Relaxed structures: P41212 SiO2(001) on C2/c GdNbO4(110)

4 cells of SiO2(001) on 3 of GdNbO4(110), with [110] along [1-12]; the film is strained by +0.1% and −4.9% in the plane and +0.3% along its normal. The learned potential PET-MAD placed the film on the substrate, for up to three pairs of terminations. DFT then relaxed up to 6 Å on each side of the interface, with the rest of the substrate held and the rest of the film rigid, and the same atoms of each slab alone.

The interface (24 Gd, 24 Nb, 184 O and 44 Si atoms), relaxed in r2SCAN+rVV10:
276
Lattice="2.7464 6.1138 0 -12.5386 6.1138 0 0 0 50.4" pbc="T T F"
O -8.545 6.082 6.623
O -3.45 6.082 6.623
O 1.645 6.082 6.623
Gd -4.9 4.344 7.09
Gd 0.195 4.344 7.09
Gd -7.248 10.458 7.09
O -4.074 2.259 7.2
O -11.518 8.373 7.2
O -6.423 8.373 7.2
O -1.444 2.837 7.534
O -8.887 8.951 7.534
O -3.793 8.951 7.534
Nb -0.137 0.909 7.871
Nb -7.58 7.023 7.871
Nb -2.485 7.023 7.871
O -11.328 5.699 8.2
O -6.233 5.699 8.2
O -1.138 5.699 8.2
O -8.88 4.39 8.875
O -3.785 4.39 8.875
O 1.31 4.39 8.875
Nb -2.581 2.932 9.046
Nb -10.025 9.046 9.046
Nb -4.93 9.046 9.046
O -1.244 1.056 9.46
O -8.688 7.17 9.46
O -3.593 7.17 9.46
O -11.19 7.806 9.917
O -6.095 7.806 9.917
O -1 7.806 9.917
O -6.491 3.663 10.27
O -1.396 3.663 10.27
Gd -10.284 5.662 10.317
Gd -5.189 5.662 10.317
Gd -0.094 5.662 10.317
O -8.84 9.777 10.27
Gd -0.264 2.081 11.519
Gd -7.708 8.195 11.519
Gd -2.613 8.195 11.519
O -4.057 4.053 11.554
O 1.038 4.053 11.554
O -6.405 10.166 11.554
O -11.866 6.012 11.951
O -6.771 6.012 11.951
O -1.676 6.012 11.951
O -9.319 6.646 12.257
O -4.224 6.646 12.257
O 0.871 6.646 12.257
Nb -7.922 4.708 12.765
Nb -2.827 4.708 12.765
Nb -10.271 10.822 12.765
O -6.728 3.315 13.027
O -1.633 3.315 13.027
O -9.077 9.428 13.027
O -4.219 2.101 13.523
O 0.876 2.101 13.523
O -6.568 8.215 13.523
Nb -10.469 6.822 13.784
Nb -5.374 6.822 13.784
Nb -0.279 6.822 13.784
O -9.073 4.883 14.292
O -3.978 4.883 14.292
O 1.117 4.883 14.292
O -6.525 5.518 14.598
O -1.43 5.518 14.598
O -8.874 11.632 14.598
O -1.832 1.371 15.037
Gd -5.573 3.333 15.05
Gd -0.478 3.333 15.05
O -9.276 7.485 15.037
O -4.181 7.485 15.037
Gd -7.922 9.447 15.05
O 0.677 1.738 16.296
Gd -8.121 5.891 16.283
Gd -3.026 5.891 16.283
Gd 2.069 5.891 16.283
O -6.767 7.852 16.296
O -1.672 7.852 16.296
O -7.169 3.706 16.735
O -2.074 3.706 16.735
O -9.518 9.82 16.735
O -4.621 4.34 17.04
O 0.474 4.341 17.04
O -6.97 10.454 17.04
Nb -3.225 2.402 17.549
Nb -10.668 8.516 17.549
Nb -5.573 8.516 17.549
O -2.031 1.009 17.81
O -9.475 7.122 17.81
O -4.38 7.122 17.81
O -12.061 5.909 18.306
O -6.966 5.909 18.306
O -1.871 5.909 18.306
Nb -5.772 4.516 18.567
Nb -0.677 4.516 18.567
Nb -8.121 10.63 18.567
O -4.375 2.577 19.076
O 0.72 2.577 19.076
O -6.724 8.691 19.076
O -1.828 3.212 19.381
O -9.271 9.326 19.381
O -4.176 9.326 19.381
Gd -0.885 1.025 19.815
O -9.69 5.194 19.819
O -4.526 5.151 19.806
Gd -8.339 7.153 19.797
O 0.459 5.17 19.857
Gd -3.222 7.125 19.877
O -7.202 5.528 20.982
Gd -5.788 9.68 21.023
O -9.52 11.656 20.98
Gd -3.378 3.576 21.13
Gd -10.854 9.718 21.062
O -2.601 1.33 21.367
O -4.868 7.525 21.399
O -9.927 7.555 21.447
O -2.197 5.644 21.504
O 0.027 2.098 21.778
O -7.387 8.136 21.768
Nb -11.028 6.172 22.228
Nb -6.043 6.262 22.211
O -2.138 8.245 22.326
Nb -0.708 6.244 22.536
O -7.143 10.858 22.537
O -4.899 4.799 22.55
O 0.337 4.736 22.71
O -7.482 3.678 23.072
O -9.695 9.714 23.064
O -2.191 3.517 23.238
Nb -8.535 8.302 23.299
Nb -0.855 2.2 23.444
O -12.191 6.365 23.644
O -7.074 6.455 23.749
Nb -3.338 8.785 23.665
O 0.684 7.046 23.931
O -9.635 7.001 23.986
O -4.111 7.243 24.184
Gd -3.491 5.069 24.325
O -1.493 6.164 24.44
Gd -8.735 4.984 24.529
O -7.361 9.107 24.657
Gd 1.721 4.869 24.795
O 0.314 2.624 24.936
O -5.226 3.81 25.07
O -9.592 9.467 25.905
O -7.547 3.902 26.016
Si -1.495 6.05 26.115
O -0.529 0.336 26.191
Si -8.042 9.336 26.157
Si 0.368 1.618 26.31
Si -6.099 4.386 26.41
O -2.823 5.231 26.394
O -7.49 10.854 26.502
O -0.178 5.153 26.562
O -6.071 6.002 26.675
O -1.46 7.537 26.734
O -10.708 7.242 26.851
O -7.309 8.283 27.141
O -0.155 2.649 27.433
O -5.268 3.742 27.612
Si -10.443 5.88 27.662
Si -6.22 7.224 27.748
Si 0.1 4.16 27.858
Si -4.359 2.461 27.966
O -4.741 7.745 28.156
O 1.609 4.408 28.31
O -8.989 5.958 28.329
O -2.859 2.852 28.373
O -8.72 11.643 28.864
O -0.832 4.397 29.138
O -6.82 6.855 29.218
O -2.401 8.011 29.256
Si -10.16 11.268 29.506
Si -2.199 3.664 29.591
Si -8.362 6.651 29.64
Si -3.998 8.131 29.562
O -3.1 4.926 29.975
O 1.587 6.472 30.005
O -9.181 7.992 30.012
O -4.637 9.559 30.012
O -10.066 10.283 30.791
O -2.039 2.661 30.851
O -8.452 5.693 30.922
O -4.109 7.175 30.857
Si -1.867 1.1 31.263
Si -8.137 4.157 31.263
Si -3.629 5.686 31.263
Si -9.898 8.743 31.263
O -5.016 4.976 31.666
O -0.508 6.504 31.666
O -11.285 8.033 31.666
O -6.777 9.561 31.666
O -0.953 1.024 32.59
O -7.222 4.081 32.59
O -2.714 5.61 32.59
O -8.983 8.667 32.59
Si 0.576 1.319 33.001
Si -5.693 4.375 33.001
Si -1.185 5.904 33.001
Si -7.455 8.961 33.001
O -4.929 3.026 33.439
O -0.421 4.554 33.439
O -11.199 6.083 33.439
O -6.691 7.611 33.439
O 0.598 2.314 34.269
O -5.671 5.37 34.269
O -1.163 6.899 34.269
O -7.432 9.956 34.269
Si -4.239 2.301 34.702
Si 0.269 3.829 34.702
Si -10.508 5.358 34.702
Si -6 6.886 34.702
O -2.852 3.01 35.107
O 1.656 4.538 35.107
O -9.121 6.067 35.107
O -4.614 7.595 35.107
O -0.643 3.904 36.032
O -6.913 6.96 36.032
O -2.405 8.489 36.032
O -8.674 11.546 36.032
Si -2.174 3.612 36.441
Si -8.443 6.669 36.441
Si -3.935 8.197 36.441
Si -10.204 11.254 36.441
O -2.935 4.963 36.876
O 1.573 6.491 36.876
O -9.204 8.02 36.876
O -4.697 9.548 36.876
O -2.198 2.617 37.709
O -8.467 5.674 37.709
O -3.959 7.202 37.709
O -10.229 10.259 37.709
Si -1.867 1.1 38.14
Si -8.137 4.157 38.14
Si -3.629 5.686 38.14
Si -9.898 8.743 38.14
O -5.016 4.976 38.543
O -0.508 6.504 38.543
O -11.285 8.033 38.543
O -6.777 9.561 38.543
O -0.961 1.019 39.476
O -7.23 4.076 39.476
O -2.722 5.605 39.476
O -8.991 8.662 39.476
Si 0.576 1.312 39.872
Si -5.694 4.368 39.872
Si -1.186 5.897 39.872
Si -7.455 8.954 39.872
O -4.955 3.002 40.305
O -0.448 4.53 40.305
O -11.225 6.058 40.305
O -6.717 7.587 40.305
O 0.614 2.303 41.147
O -5.655 5.36 41.147
O -1.147 6.889 41.147
O -7.417 9.945 41.147
Si -4.23 2.291 41.568
Si 0.278 3.82 41.568
Si -10.499 5.348 41.568
Si -5.991 6.877 41.568
O -2.843 3.04 41.918
O 1.665 4.568 41.918
O -9.113 6.097 41.918
O -4.605 7.625 41.918
O -0.669 3.93 42.878
O -6.938 6.987 42.878
O -2.43 8.515 42.878
O -8.7 11.572 42.878
Si -2.261 4.069 43.009
Si 2.247 5.597 43.009
Si -8.53 7.125 43.009
Si -4.022 8.654 43.009
O -3.05 5.079 43.808
O 1.458 6.607 43.808
O -9.32 8.136 43.808
O -4.812 9.664 43.808

The strained slab of P41212 SiO2(001) alone (88 O and 44 Si atoms), relaxed in r2SCAN+rVV10:
132
Lattice="2.7464 6.1138 0 -12.5386 6.1138 0 0 0 33.6" pbc="T T F"
O -0.947 6.778 7.341
O -7.215 9.836 7.343
Si -0.367 6.321 8.661
Si -6.635 9.378 8.663
O -1.472 0.737 8.925
O -7.741 3.794 8.928
O -0.211 4.727 9.087
O -6.48 7.784 9.088
Si -0.02 1.006 9.326
O -5.138 2.995 9.291
Si -6.288 4.063 9.328
O -11.408 6.053 9.291
O 0.441 2.371 9.935
O -5.825 5.428 9.936
O -1.081 6.9 10.07
O -7.351 9.957 10.071
Si 0.286 3.948 10.369
Si -5.983 7.005 10.37
Si -4.222 2.269 10.46
Si -10.492 5.327 10.46
O -2.883 3.12 10.764
O -9.154 6.178 10.764
O 1.739 4.451 10.878
O -4.532 7.509 10.881
O -0.647 4.009 11.69
O -6.917 7.064 11.69
O -2.364 8.499 11.821
O -8.634 11.557 11.821
Si -2.166 3.669 12.101
Si -8.437 6.726 12.101
Si -3.899 8.18 12.207
Si -10.169 11.237 12.205
O -2.935 5.007 12.569
O 1.585 6.489 12.57
O -9.204 8.064 12.569
O -4.682 9.547 12.571
O -2.171 2.625 13.344
O -8.441 5.681 13.344
O -3.962 7.234 13.498
O -10.232 10.291 13.497
Si -1.874 1.111 13.835
Si -8.143 4.167 13.835
Si -3.635 5.696 13.835
Si -9.905 8.753 13.835
O -5.022 4.986 14.238
O -0.514 6.514 14.238
O -11.291 8.043 14.238
O -6.783 9.571 14.238
O -0.959 1.034 15.162
O -7.229 4.091 15.162
O -2.721 5.62 15.162
O -8.99 8.677 15.162
Si 0.57 1.329 15.573
Si -5.7 4.386 15.573
Si -1.192 5.914 15.573
Si -7.461 8.971 15.573
O -4.936 3.036 16.011
O -0.428 4.564 16.011
O -11.205 6.093 16.011
O -6.697 7.621 16.011
O 0.592 2.324 16.841
O -5.678 5.38 16.841
O -1.17 6.909 16.841
O -7.439 9.966 16.841
Si -4.245 2.311 17.274
Si 0.262 3.839 17.274
Si -10.515 5.368 17.274
Si -6.007 6.896 17.274
O -2.859 3.02 17.679
O 1.649 4.548 17.679
O -9.128 6.077 17.679
O -4.62 7.605 17.679
O -0.65 3.914 18.603
O -6.919 6.971 18.603
O -2.412 8.499 18.603
O -8.681 11.556 18.603
Si -2.18 3.622 19.012
Si -8.449 6.679 19.012
Si -3.942 8.207 19.012
Si -10.211 11.264 19.012
O -2.942 4.973 19.448
O 1.566 6.501 19.448
O -9.211 8.03 19.448
O -4.703 9.558 19.448
O -2.205 2.627 20.281
O -8.474 5.684 20.281
O -3.966 7.213 20.281
O -10.235 10.27 20.281
Si -1.874 1.111 20.711
Si -8.143 4.167 20.711
Si -3.635 5.696 20.711
Si -9.905 8.753 20.711
O -5.022 4.986 21.115
O -0.514 6.514 21.115
O -11.291 8.043 21.115
O -6.783 9.571 21.115
O -0.967 1.029 22.048
O -7.237 4.086 22.048
O -2.729 5.615 22.048
O -8.998 8.672 22.048
Si 0.569 1.322 22.444
Si -5.7 4.379 22.444
Si -1.193 5.907 22.444
Si -7.462 8.964 22.444
O -4.962 3.012 22.877
O -0.454 4.54 22.877
O -11.231 6.069 22.877
O -6.723 7.597 22.877
O 0.607 2.313 23.718
O -5.662 5.37 23.718
O -1.154 6.899 23.718
O -7.423 9.956 23.718
Si -4.237 2.301 24.14
Si 0.271 3.83 24.14
Si -10.506 5.358 24.14
Si -5.998 6.887 24.14
O -2.85 3.05 24.49
O 1.658 4.578 24.49
O -9.119 6.107 24.49
O -4.611 7.635 24.49
O -0.676 3.94 25.449
O -6.945 6.997 25.449
O -2.437 8.525 25.449
O -8.706 11.582 25.449
Si -2.267 4.079 25.581
Si 2.24 5.607 25.581
Si -8.537 7.136 25.581
Si -4.029 8.664 25.581
O -3.057 5.089 26.38
O 1.451 6.617 26.38
O -9.326 8.146 26.38
O -4.818 9.674 26.38

The interface (24 Gd, 24 Nb, 184 O and 44 Si atoms), relaxed in r2SCAN+rVV10:
276
Lattice="2.7464 6.1138 0 -12.5386 6.1138 0 0 0 51.2" pbc="T T F"
O -8.545 6.082 6.712
O -3.45 6.082 6.712
O 1.645 6.082 6.712
Gd -4.9 4.344 7.178
Gd 0.195 4.344 7.178
Gd -7.248 10.458 7.178
O -4.074 2.259 7.289
O -11.518 8.373 7.289
O -6.423 8.373 7.289
O -1.444 2.837 7.622
O -8.887 8.951 7.622
O -3.793 8.951 7.622
Nb -0.137 0.909 7.959
Nb -7.58 7.023 7.959
Nb -2.485 7.023 7.959
O -11.328 5.699 8.288
O -6.233 5.699 8.288
O -1.138 5.699 8.288
O -8.88 4.39 8.963
O -3.785 4.39 8.963
O 1.31 4.39 8.963
Nb -2.581 2.932 9.134
Nb -10.025 9.046 9.134
Nb -4.93 9.046 9.134
O -1.244 1.056 9.548
O -8.688 7.17 9.548
O -3.593 7.17 9.548
O -11.19 7.806 10.005
O -6.095 7.806 10.005
O -1 7.806 10.005
O -6.491 3.663 10.358
O -1.396 3.663 10.358
Gd -10.284 5.662 10.406
Gd -5.189 5.662 10.406
Gd -0.094 5.662 10.406
O -8.84 9.777 10.358
Gd -0.264 2.081 11.607
O -4.057 4.053 11.642
O 1.038 4.053 11.642
Gd -7.708 8.195 11.607
Gd -2.613 8.195 11.607
O -6.405 10.166 11.642
O -11.866 6.012 12.04
O -6.771 6.012 12.04
O -1.676 6.012 12.04
O -9.319 6.646 12.346
O -4.224 6.646 12.346
O 0.871 6.646 12.346
Nb -7.922 4.708 12.854
Nb -2.827 4.708 12.854
Nb -10.271 10.822 12.854
O -6.728 3.315 13.115
O -1.633 3.315 13.115
O -9.077 9.428 13.115
O -4.219 2.101 13.611
O 0.876 2.101 13.611
O -6.568 8.215 13.611
Nb -10.469 6.822 13.873
Nb -5.374 6.822 13.873
Nb -0.279 6.822 13.873
O -9.073 4.883 14.381
O -3.978 4.883 14.381
O 1.117 4.883 14.381
O -6.525 5.518 14.687
O -1.43 5.518 14.687
O -8.874 11.632 14.687
O -1.832 1.371 15.125
Gd -5.573 3.333 15.138
Gd -0.478 3.333 15.138
O -9.276 7.485 15.125
O -4.181 7.485 15.125
Gd -7.922 9.447 15.138
O 0.677 1.738 16.384
Gd -8.121 5.891 16.371
Gd -3.026 5.891 16.371
Gd 2.069 5.891 16.371
O -6.767 7.852 16.384
O -1.672 7.852 16.384
O -7.169 3.706 16.823
O -2.074 3.706 16.823
O -9.518 9.82 16.823
O -4.621 4.34 17.129
O 0.474 4.341 17.129
O -6.97 10.454 17.129
Nb -3.225 2.402 17.637
Nb -10.668 8.516 17.637
Nb -5.573 8.516 17.637
O -2.031 1.009 17.898
O -9.475 7.122 17.898
O -4.38 7.122 17.898
O -12.061 5.909 18.395
O -6.966 5.909 18.395
O -1.871 5.909 18.395
Nb -5.772 4.516 18.656
Nb -0.677 4.516 18.656
Nb -8.121 10.63 18.656
O -4.375 2.577 19.164
O 0.72 2.577 19.164
O -6.724 8.691 19.164
O -1.828 3.212 19.47
O -9.271 9.326 19.47
O -4.176 9.326 19.47
Gd -0.899 1.066 19.937
O -4.596 5.183 19.916
O 0.521 5.168 19.913
Gd -8.292 7.113 19.896
Gd -3.205 7.125 19.933
O -9.737 5.169 19.992
Gd -3.432 3.565 21.137
O -7.193 5.475 21.18
O -2.06 5.518 21.192
Gd -5.755 9.645 21.168
Gd -10.891 9.727 21.157
O -9.597 11.709 21.309
O -2.651 1.369 21.386
O -9.986 7.541 21.454
O -4.834 7.461 21.624
O -0.147 2.362 21.823
O -7.375 8.076 21.943
O -2.394 8.231 21.857
Nb -10.943 6.217 22.366
Nb -0.811 6.202 22.399
Nb -5.961 6.092 22.461
O -4.81 4.679 22.721
O 0.394 4.813 22.817
O -7.239 10.718 22.761
O -2.356 3.592 23.17
O -4.825 9.535 23.331
O -9.723 9.565 23.334
Nb -3.492 8.189 23.402
Nb -8.469 8.202 23.469
Nb -0.931 2.457 23.562
O -12.024 6.931 23.739
O -1.993 6.54 23.83
O -7.142 6.143 23.906
O -9.555 6.822 23.928
O -2.004 1.053 24.047
O -4.561 6.86 24.163
Gd 1.971 5.255 24.527
Gd -8.805 4.806 24.642
Gd -3.424 4.958 24.604
O -5.304 2.91 24.862
O -0.544 3.538 25.179
O -7.564 8.383 25.175
O -8.254 11.283 25.541
Si -5.152 3.2 26.465
Si -0.308 4.442 26.544
O 1.118 5.127 26.453
O -3.99 4.261 26.575
O -9.289 6.825 26.624
Si -7.842 7.607 26.614
O -1.534 5.535 26.723
Si -10.82 6.175 26.773
O -6.592 3.866 26.929
O -11.903 7.379 26.927
O -6.827 6.438 27.117
O -2.16 7.974 27.301
O -7.645 8.865 27.573
O -0.429 3.498 27.839
Si -2.027 6.514 27.944
Si -6.768 5.068 28.017
O -8.237 11.429 28.141
Si -0.18 1.957 28.165
O -1.616 1.312 28.454
O -3.468 6.139 28.54
Si -8.346 9.892 28.589
O -8.199 4.751 28.715
O -9.854 9.367 28.785
O -5.678 5.088 29.209
O -1.078 6.496 29.254
O 0.629 1.853 29.563
Si -4.195 5.447 29.792
Si 0.379 6.919 29.786
Si -10.461 8.49 30.006
O -7.511 9.734 29.957
Si -5.932 10.072 30.055
O -3.418 4.138 30.335
O 1.145 5.598 30.31
O -9.571 7.168 30.29
O -5.068 8.745 30.3
O -2.423 1.87 31.017
O -4.272 6.439 31.077
O -8.534 4.91 31.33
O -10.486 9.439 31.302
Si -2.682 3.379 31.578
Si 1.826 4.907 31.578
Si -8.951 6.436 31.578
Si -4.443 7.964 31.578
O -1.295 4.089 31.982
O -7.564 7.146 31.982
O -3.056 8.674 31.982
O -9.326 11.731 31.982
O -3.596 3.455 32.905
O 0.912 4.983 32.905
O -9.866 6.511 32.905
O -5.358 8.04 32.905
Si -5.125 3.161 33.316
Si -0.617 4.689 33.316
Si -11.394 6.218 33.316
Si -6.887 7.746 33.316
O 0.38 1.453 33.754
O -5.889 4.51 33.754
O -1.381 6.039 33.754
O -7.65 9.095 33.754
O -0.639 3.694 34.584
O -6.909 6.751 34.584
O -2.401 8.279 34.584
O -8.67 11.336 34.584
Si -0.31 2.178 35.017
Si -6.579 5.235 35.017
Si -2.071 6.764 35.017
Si -8.341 9.821 35.017
O -1.697 1.469 35.422
O -7.966 4.526 35.422
O -3.458 6.055 35.422
O -9.727 9.111 35.422
O 0.603 2.104 36.347
O -5.667 5.161 36.347
O -1.159 6.689 36.347
O -7.428 9.746 36.347
Si -4.137 5.453 36.756
Si 0.371 6.981 36.756
Si -10.406 8.509 36.756
Si -5.898 10.038 36.756
O -3.375 4.101 37.192
O 1.133 5.63 37.192
O -9.644 7.158 37.192
O -5.137 8.687 37.192
O -2.351 1.862 38.024
O -8.62 4.919 38.024
O -4.112 6.447 38.024
O -10.382 9.504 38.024
Si -2.682 3.379 38.455
Si 1.826 4.907 38.455
Si -8.951 6.436 38.455
Si -4.443 7.964 38.455
O -1.295 4.089 38.858
O -7.564 7.146 38.858
O -3.056 8.674 38.858
O -9.326 11.731 38.858
O -3.587 3.445 39.792
O 0.921 4.973 39.792
O -9.856 6.502 39.792
O -5.348 8.03 39.792
Si -5.12 3.149 40.195
Si -0.612 4.678 40.195
Si -11.389 6.206 40.195
Si -6.881 7.735 40.195
O 0.401 1.438 40.661
O -5.868 4.495 40.661
O -1.361 6.023 40.661
O -7.63 9.08 40.661
O -0.667 3.661 41.443
O -6.936 6.718 41.443
O -2.428 8.247 41.443
O -8.698 11.304 41.443
Si -0.322 2.154 41.906
Si -6.591 5.211 41.906
Si -2.083 6.739 41.906
Si -8.353 9.796 41.906
O -1.674 1.362 42.304
O -7.943 4.419 42.304
O -3.435 5.947 42.304
O -9.705 9.004 42.304
O 0.586 2.228 43.245
O -5.683 5.285 43.245
O -1.175 6.813 43.245
O -7.445 9.87 43.245
Si -2.694 1.692 43.52
Si -8.963 4.748 43.52
Si -4.455 6.277 43.52
Si -10.724 9.334 43.52
O -2.566 2.83 44.501
O 1.942 4.358 44.501
O -8.835 5.887 44.501
O -4.328 7.415 44.501

The strained slab of P41212 SiO2(001) alone (88 O and 44 Si atoms), relaxed in r2SCAN+rVV10:
132
Lattice="2.7464 6.1138 0 -12.5386 6.1138 0 0 0 33.6" pbc="T T F"
O -6.888 6.862 7.249
O -0.622 3.8 7.25
Si -0.322 4.631 8.48
Si -6.591 7.691 8.481
O 1.267 5.303 8.56
O -5.001 8.361 8.565
O -1.246 5.94 8.9
O -7.515 9 8.9
O 0.162 1.326 9.025
O -6.105 4.384 9.026
Si 2.614 5.896 8.993
Si -3.654 8.953 8.996
O -2.45 8.117 9.555
O -8.721 11.174 9.554
O -0.316 3.826 9.958
O -6.588 6.883 9.957
Si -2.042 6.606 10.089
Si -8.312 9.664 10.089
Si -0.335 2.279 10.276
Si -6.605 5.337 10.277
O -3.466 5.963 10.513
O -9.736 9.019 10.513
O -1.772 1.649 10.675
O -8.041 4.705 10.675
O -1.205 6.697 11.479
O -7.475 9.755 11.479
O 0.614 1.956 11.551
O -5.655 5.014 11.552
Si -4.13 5.414 11.881
Si 0.311 7.006 11.94
Si -10.4 8.471 11.88
Si -5.959 10.063 11.94
O -3.33 4.088 12.316
O 1.14 5.667 12.325
O -9.6 7.145 12.316
O -5.13 8.723 12.325
O -4.107 6.463 13.113
O -10.378 9.52 13.112
O -2.413 1.831 13.247
O -8.683 4.888 13.248
Si -2.668 3.385 13.59
Si 1.84 4.914 13.59
Si -8.937 6.442 13.59
Si -4.429 7.971 13.59
O -1.281 4.095 13.994
O -7.551 7.152 13.994
O -3.043 8.681 13.994
O -9.312 11.738 13.994
O -3.583 3.461 14.917
O 0.925 4.99 14.917
O -9.852 6.518 14.917
O -5.344 8.047 14.917
Si -5.112 3.167 15.328
Si -0.604 4.696 15.328
Si -11.381 6.224 15.328
Si -6.873 7.753 15.328
O 0.394 1.46 15.766
O -5.875 4.517 15.766
O -1.367 6.045 15.766
O -7.637 9.102 15.766
O -0.626 3.701 16.596
O -6.895 6.758 16.596
O -2.387 8.286 16.596
O -8.657 11.343 16.596
Si -0.296 2.185 17.029
Si -6.566 5.242 17.029
Si -2.058 6.77 17.029
Si -8.327 9.827 17.029
O -1.683 1.476 17.434
O -7.952 4.533 17.434
O -3.445 6.061 17.434
O -9.714 9.118 17.434
O 0.616 2.111 18.359
O -5.653 5.168 18.359
O -1.145 6.696 18.359
O -7.415 9.753 18.359
Si -4.123 5.459 18.768
Si 0.385 6.988 18.768
Si -10.393 8.516 18.768
Si -5.885 10.045 18.768
O -3.362 4.108 19.204
O 1.146 5.637 19.204
O -9.631 7.165 19.204
O -5.123 8.694 19.204
O -2.337 1.869 20.036
O -8.606 4.926 20.036
O -4.099 6.454 20.036
O -10.368 9.511 20.036
Si -2.668 3.385 20.467
Si 1.84 4.914 20.467
Si -8.937 6.442 20.467
Si -4.429 7.971 20.467
O -1.281 4.095 20.87
O -7.551 7.152 20.87
O -3.043 8.681 20.87
O -9.312 11.738 20.87
O -3.573 3.452 21.805
O 0.935 4.98 21.805
O -9.842 6.508 21.805
O -5.335 8.037 21.805
Si -5.106 3.156 22.207
Si -0.598 4.685 22.207
Si -11.375 6.213 22.207
Si -6.868 7.742 22.207
O 0.415 1.445 22.673
O -5.855 4.502 22.673
O -1.347 6.03 22.673
O -7.616 9.087 22.673
O -0.653 3.668 23.455
O -6.923 6.725 23.455
O -2.415 8.254 23.455
O -8.684 11.31 23.455
Si -0.308 2.16 23.918
Si -6.578 5.217 23.918
Si -2.07 6.746 23.918
Si -8.339 9.803 23.918
O -1.66 1.369 24.317
O -7.93 4.426 24.317
O -3.422 5.954 24.317
O -9.691 9.011 24.317
O 0.6 2.235 25.257
O -5.67 5.291 25.257
O -1.162 6.82 25.257
O -7.431 9.877 25.257
Si -2.68 1.698 25.532
Si -8.949 4.755 25.532
Si -4.441 6.284 25.532
Si -10.711 9.341 25.532
O -2.553 2.836 26.513
O 1.955 4.365 26.513
O -8.822 5.893 26.513
O -4.314 7.422 26.513
